Relaxed crystal structures

Pd7Ge (Fm-3m), relaxed in r2SCAN:
{"group": "Fm-3m", "cell": {"a": 7.801}, "sites": [["Ge", "4a", 0, 0, 0], ["Pd", "4b", 0.5, 0.5, 0.5], ["Pd", "24d", 0, 0.25, 0.25]]}

Ir2Pd4Ge (P4/mmm), relaxed in r2SCAN:
{"group": "P4/mmm", "cell": {"a": 3.894, "c": 7.096}, "sites": [["Ir", "1a", 0, 0, 0], ["Ir", "1c", 0.5, 0.5, 0], ["Pd", "4i", 0, 0.5, 0.2814], ["Ge", "1b", 0, 0, 0.5]]}

IrPdGe (Pnma), relaxed in r2SCAN:
{"group": "Pnma", "cell": {"a": 6.119, "b": 3.975, "c": 7.387}, "sites": [["Pd", "4c", 0.0386, 0.25, 0.6755], ["Ir", "4c", 0.15, 0.25, 0.0673], ["Ge", "4c", 0.7532, 0.25, 0.1181]]}

Pd8Ge (I4/mmm), relaxed in r2SCAN:
{"group": "I4/mmm", "cell": {"a": 8.233, "c": 3.933}, "sites": [["Ge", "2a", 0, 0, 0], ["Pd", "8h", 0.3361, 0.3361, 0], ["Pd", "8i", 0.3305, 0, 0]]}

Rh4Pd4Ge (I4/mmm), relaxed in r2SCAN:
{"group": "I4/mmm", "cell": {"a": 8.212, "c": 3.811}, "sites": [["Ge", "2a", 0, 0, 0], ["Rh", "8h", 0.339, 0.339, 0], ["Pd", "8i", 0.3283, 0, 0]]}

Pd5TlGe (P4/mmm), relaxed in r2SCAN:
{"group": "P4/mmm", "cell": {"a": 4.042, "c": 7.047}, "sites": [["Pd", "1a", 0, 0, 0], ["Tl", "1c", 0.5, 0.5, 0], ["Pd", "4i", 0, 0.5, 0.2923], ["Ge", "1b", 0, 0, 0.5]]}

Pd8Ge (Cmmm), relaxed in r2SCAN:
{"group": "Cmmm", "cell": {"a": 3.925, "b": 18.006, "c": 3.925}, "sites": [["Ge", "2a", 0, 0, 0], ["Pd", "4i", 0, 0.195, 0], ["Pd", "4i", 0, 0.4167, 0], ["Pd", "4j", 0, 0.0835, 0.5], ["Pd", "4j", 0, 0.3045, 0.5]]}

Ir4Pd4Ge (I4/mmm), relaxed in r2SCAN:
{"group": "I4/mmm", "cell": {"a": 8.222, "c": 3.854}, "sites": [["Ge", "2a", 0, 0, 0], ["Ir", "8h", 0.3366, 0.3366, 0], ["Pd", "8i", 0.3274, 0, 0]]}

Rh4Pd4Ge (I4/mmm), relaxed in r2SCAN:
{"group": "I4/mmm", "cell": {"a": 8.17, "c": 3.862}, "sites": [["Ge", "2a", 0, 0, 0], ["Pd", "8h", 0.3351, 0.3351, 0], ["Rh", "8i", 0.3398, 0, 0]]}
